Relaxed structures: Ag4TiSe4

In Ag4TiSe4, one Ti atom in 4 was replaced by V, In or Hf. All runs used one cell of 36 atoms, in which the atoms and the lattice relaxed.

Ag4TiSe4 (I-42m), relaxed in r2SCAN:
{"group": "I-42m", "cell": {"a": 6.221, "c": 11.587}, "sites": [["Ag", "4c", 0, 0.5, 0], ["Ag", "4e", 0, 0, 0.2733], ["Se", "8i", 0.2266, 0.2266, 0.8766], ["Ti", "2a", 0, 0, 0]]}

Ag4TiSe4 (I-42m), relaxed in r2SCAN+D3(BJ):
{"group": "I-42m", "cell": {"a": 6.2, "c": 11.345}, "sites": [["Ag", "4c", 0, 0.5, 0], ["Ag", "4e", 0, 0, 0.279], ["Se", "8i", 0.2261, 0.2261, 0.8745], ["Ti", "2a", 0, 0, 0]]}

Ag4TiSe4 (I-42m), relaxed in HSE06:
{"group": "I-42m", "cell": {"a": 6.244, "c": 11.753}, "sites": [["Ag", "4c", 0, 0.5, 0], ["Ag", "4e", 0, 0, 0.2707], ["Se", "8i", 0.2245, 0.2245, 0.8789], ["Ti", "2a", 0, 0, 0]]}

V substituting for Ti in Ag4TiSe4 (I-42m), 1 in 4, spin-polarized, relaxed in r2SCAN:
{"group": "I-4m2", "cell": {"a": 8.794, "c": 23.104}, "sites": [["Ag", "4e", 0, 0, 0.14], ["Ag", "4e", 0, 0, 0.363], ["Ag", "4f", 0, 0.5, 0.1127], ["Ag", "4f", 0, 0.5, 0.6109], ["Ag", "8g", 0.2489, 0.2489, 0], ["Ag", "8h", 0.2495, 0.2505, 0.75], ["Se", "8i", 0, 0.2217, 0.9379], ["Se", "8i", 0, 0.2268, 0.4384], ["Se", "8i", 0, 0.2741, 0.1882], ["Se", "8i", 0, 0.2747, 0.6875], ["Ti", "2b", 0, 0, 0.5], ["Ti", "2c", 0, 0.5, 0.25], ["Ti", "2d", 0, 0.5, 0.75], ["V", "2a", 0, 0, 0]]}

V substituting for Ti in Ag4TiSe4 (I-42m), 1 in 4, spin-polarized, relaxed in PBEsol:
{"group": "I-4m2", "cell": {"a": 8.589, "c": 23.192}, "sites": [["Ag", "4e", 0, 0, 0.1348], ["Ag", "4e", 0, 0, 0.3685], ["Ag", "4f", 0, 0.5, 0.1181], ["Ag", "4f", 0, 0.5, 0.6165], ["Ag", "8g", 0.2487, 0.2487, 0], ["Ag", "8h", 0.2494, 0.2506, 0.75], ["Se", "8i", 0, 0.2277, 0.9382], ["Se", "8i", 0, 0.2338, 0.4388], ["Se", "8i", 0, 0.2673, 0.1886], ["Se", "8i", 0, 0.2677, 0.6879], ["Ti", "2b", 0, 0, 0.5], ["Ti", "2c", 0, 0.5, 0.25], ["Ti", "2d", 0, 0.5, 0.75], ["V", "2a", 0, 0, 0]]}

V substituting for Ti in Ag4TiSe4 (I-42m), 1 in 4, spin-polarized, relaxed in r2SCAN+D3(BJ):
{"group": "I-4m2", "cell": {"a": 8.777, "c": 22.506}, "sites": [["Ag", "4e", 0, 0, 0.1442], ["Ag", "4e", 0, 0, 0.359], ["Ag", "4f", 0, 0.5, 0.1088], ["Ag", "4f", 0, 0.5, 0.6063], ["Ag", "8g", 0.2489, 0.2489, 0], ["Ag", "8h", 0.2493, 0.2507, 0.75], ["Se", "8i", 0, 0.2204, 0.9365], ["Se", "8i", 0, 0.2255, 0.437], ["Se", "8i", 0, 0.2754, 0.1869], ["Se", "8i", 0, 0.2762, 0.686], ["Ti", "2b", 0, 0, 0.5], ["Ti", "2c", 0, 0.5, 0.25], ["Ti", "2d", 0, 0.5, 0.75], ["V", "2a", 0, 0, 0]]}

V substituting for Ti in Ag4TiSe4 (I-42m), 1 in 4, spin-polarized, relaxed in HSE06:
{"group": "I-4m2", "cell": {"a": 8.828, "c": 23.448}, "sites": [["Ag", "4e", 0, 0, 0.1383], ["Ag", "4e", 0, 0, 0.3646], ["Ag", "4f", 0, 0.5, 0.1142], ["Ag", "4f", 0, 0.5, 0.6128], ["Ag", "8g", 0.2492, 0.2492, 0], ["Ag", "8h", 0.2496, 0.2504, 0.75], ["Se", "8i", 0, 0.2196, 0.9392], ["Se", "8i", 0, 0.2248, 0.4395], ["Se", "8i", 0, 0.276, 0.1894], ["Se", "8i", 0, 0.2764, 0.6888], ["Ti", "2b", 0, 0, 0.5], ["Ti", "2c", 0, 0.5, 0.25], ["Ti", "2d", 0, 0.5, 0.75], ["V", "2a", 0, 0, 0]]}

In substituting for Ti in Ag4TiSe4 (I-42m), 1 in 4, relaxed in r2SCAN:
{"group": "I-4m2", "cell": {"a": 8.781, "c": 23.686}, "sites": [["Ag", "4e", 0, 0, 0.1414], ["Ag", "4e", 0, 0, 0.3667], ["Ag", "4f", 0, 0.5, 0.1137], ["Ag", "4f", 0, 0.5, 0.6187], ["Ag", "8g", 0.2486, 0.2486, 0], ["Ag", "8h", 0.249, 0.251, 0.25], ["In", "2a", 0, 0, 0], ["Se", "8i", 0, 0.2275, 0.4398], ["Se", "8i", 0, 0.2352, 0.9319], ["Se", "8i", 0, 0.2705, 0.6903], ["Se", "8i", 0, 0.276, 0.1887], ["Ti", "2b", 0, 0, 0.5], ["Ti", "2c", 0, 0.5, 0.25], ["Ti", "2d", 0, 0.5, 0.75]]}

In substituting for Ti in Ag4TiSe4 (I-42m), 1 in 4, relaxed in PBEsol:
{"group": "I-4m2", "cell": {"a": 8.556, "c": 23.845}, "sites": [["Ag", "4e", 0, 0, 0.1339], ["Ag", "4e", 0, 0, 0.3723], ["Ag", "4f", 0, 0.5, 0.1196], ["Ag", "4f", 0, 0.5, 0.6255], ["Ag", "8g", 0.2467, 0.2467, 0], ["Ag", "8h", 0.2491, 0.2509, 0.25], ["In", "2a", 0, 0, 0], ["Se", "8i", 0, 0.2356, 0.4404], ["Se", "8i", 0, 0.2465, 0.9324], ["Se", "8i", 0, 0.2616, 0.6907], ["Se", "8i", 0, 0.268, 0.189], ["Ti", "2b", 0, 0, 0.5], ["Ti", "2c", 0, 0.5, 0.25], ["Ti", "2d", 0, 0.5, 0.75]]}

In substituting for Ti in Ag4TiSe4 (I-42m), 1 in 4, relaxed in r2SCAN+D3(BJ):
{"group": "I-4m2", "cell": {"a": 8.747, "c": 23.25}, "sites": [["Ag", "4e", 0, 0, 0.1445], ["Ag", "4e", 0, 0, 0.3647], ["Ag", "4f", 0, 0.5, 0.111], ["Ag", "4f", 0, 0.5, 0.617], ["Ag", "8g", 0.2484, 0.2484, 0], ["Ag", "8h", 0.2487, 0.2513, 0.25], ["In", "2a", 0, 0, 0], ["Se", "8i", 0, 0.2273, 0.439], ["Se", "8i", 0, 0.234, 0.9308], ["Se", "8i", 0, 0.2702, 0.6896], ["Se", "8i", 0, 0.2768, 0.1876], ["Ti", "2b", 0, 0, 0.5], ["Ti", "2c", 0, 0.5, 0.25], ["Ti", "2d", 0, 0.5, 0.75]]}

In substituting for Ti in Ag4TiSe4 (I-42m), 1 in 4, relaxed in HSE06:
{"group": "I-4m2", "cell": {"a": 8.822, "c": 23.978}, "sites": [["Ag", "4e", 0, 0, 0.1388], ["Ag", "4e", 0, 0, 0.3673], ["Ag", "4f", 0, 0.5, 0.1151], ["Ag", "4f", 0, 0.5, 0.6184], ["Ag", "8g", 0.249, 0.249, 0], ["Ag", "8h", 0.2493, 0.2507, 0.25], ["In", "2a", 0, 0, 0], ["Se", "8i", 0, 0.2248, 0.4406], ["Se", "8i", 0, 0.2345, 0.9333], ["Se", "8i", 0, 0.2738, 0.6911], ["Se", "8i", 0, 0.2779, 0.1899], ["Ti", "2b", 0, 0, 0.5], ["Ti", "2c", 0, 0.5, 0.25], ["Ti", "2d", 0, 0.5, 0.75]]}

Hf substituting for Ti in Ag4TiSe4 (I-42m), 1 in 4, relaxed in r2SCAN:
{"group": "I-4m2", "cell": {"a": 8.817, "c": 23.345}, "sites": [["Ag", "4e", 0, 0, 0.1367], ["Ag", "4e", 0, 0, 0.3641], ["Ag", "4f", 0, 0.5, 0.1137], ["Ag", "4f", 0, 0.5, 0.6174], ["Ag", "8g", 0.2489, 0.2489, 0.5], ["Ag", "8h", 0.2491, 0.2509, 0.25], ["Hf", "2a", 0, 0, 0], ["Se", "8i", 0, 0.2262, 0.4385], ["Se", "8i", 0, 0.2339, 0.9366], ["Se", "8i", 0, 0.2714, 0.6897], ["Se", "8i", 0, 0.2741, 0.1884], ["Ti", "2b", 0, 0, 0.5], ["Ti", "2c", 0, 0.5, 0.25], ["Ti", "2d", 0, 0.5, 0.75]]}

Hf substituting for Ti in Ag4TiSe4 (I-42m), 1 in 4, relaxed in PBEsol:
{"group": "I-4m2", "cell": {"a": 8.618, "c": 23.364}, "sites": [["Ag", "4e", 0, 0, 0.1321], ["Ag", "4e", 0, 0, 0.3688], ["Ag", "4f", 0, 0.5, 0.1185], ["Ag", "4f", 0, 0.5, 0.6217], ["Ag", "8g", 0.2489, 0.2489, 0.5], ["Ag", "8h", 0.2492, 0.2508, 0.25], ["Hf", "2a", 0, 0, 0], ["Se", "8i", 0, 0.2328, 0.4386], ["Se", "8i", 0, 0.2402, 0.9368], ["Se", "8i", 0, 0.265, 0.6897], ["Se", "8i", 0, 0.2676, 0.1886], ["Ti", "2b", 0, 0, 0.5], ["Ti", "2c", 0, 0.5, 0.25], ["Ti", "2d", 0, 0.5, 0.75]]}

Hf substituting for Ti in Ag4TiSe4 (I-42m), 1 in 4, relaxed in r2SCAN+D3(BJ):
{"group": "I-4m2", "cell": {"a": 8.778, "c": 22.935}, "sites": [["Ag", "4e", 0, 0, 0.1389], ["Ag", "4e", 0, 0, 0.3621], ["Ag", "4f", 0, 0.5, 0.1114], ["Ag", "4f", 0, 0.5, 0.6158], ["Ag", "8g", 0.249, 0.249, 0.5], ["Ag", "8h", 0.2489, 0.2511, 0.25], ["Hf", "2a", 0, 0, 0], ["Se", "8i", 0, 0.2262, 0.4377], ["Se", "8i", 0, 0.2338, 0.9357], ["Se", "8i", 0, 0.2712, 0.689], ["Se", "8i", 0, 0.2743, 0.1875], ["Ti", "2b", 0, 0, 0.5], ["Ti", "2c", 0, 0.5, 0.25], ["Ti", "2d", 0, 0.5, 0.75]]}

Hf substituting for Ti in Ag4TiSe4 (I-42m), 1 in 4, relaxed in HSE06:
{"group": "I-4m2", "cell": {"a": 8.854, "c": 23.672}, "sites": [["Ag", "4e", 0, 0, 0.1351], ["Ag", "4e", 0, 0, 0.3653], ["Ag", "4f", 0, 0.5, 0.1152], ["Ag", "4f", 0, 0.5, 0.6181], ["Ag", "8g", 0.2491, 0.2491, 0.5], ["Ag", "8h", 0.2493, 0.2507, 0.25], ["Hf", "2a", 0, 0, 0], ["Se", "8i", 0, 0.224, 0.4397], ["Se", "8i", 0, 0.233, 0.9375], ["Se", "8i", 0, 0.274, 0.6907], ["Se", "8i", 0, 0.2762, 0.1896], ["Ti", "2b", 0, 0, 0.5], ["Ti", "2c", 0, 0.5, 0.25], ["Ti", "2d", 0, 0.5, 0.75]]}
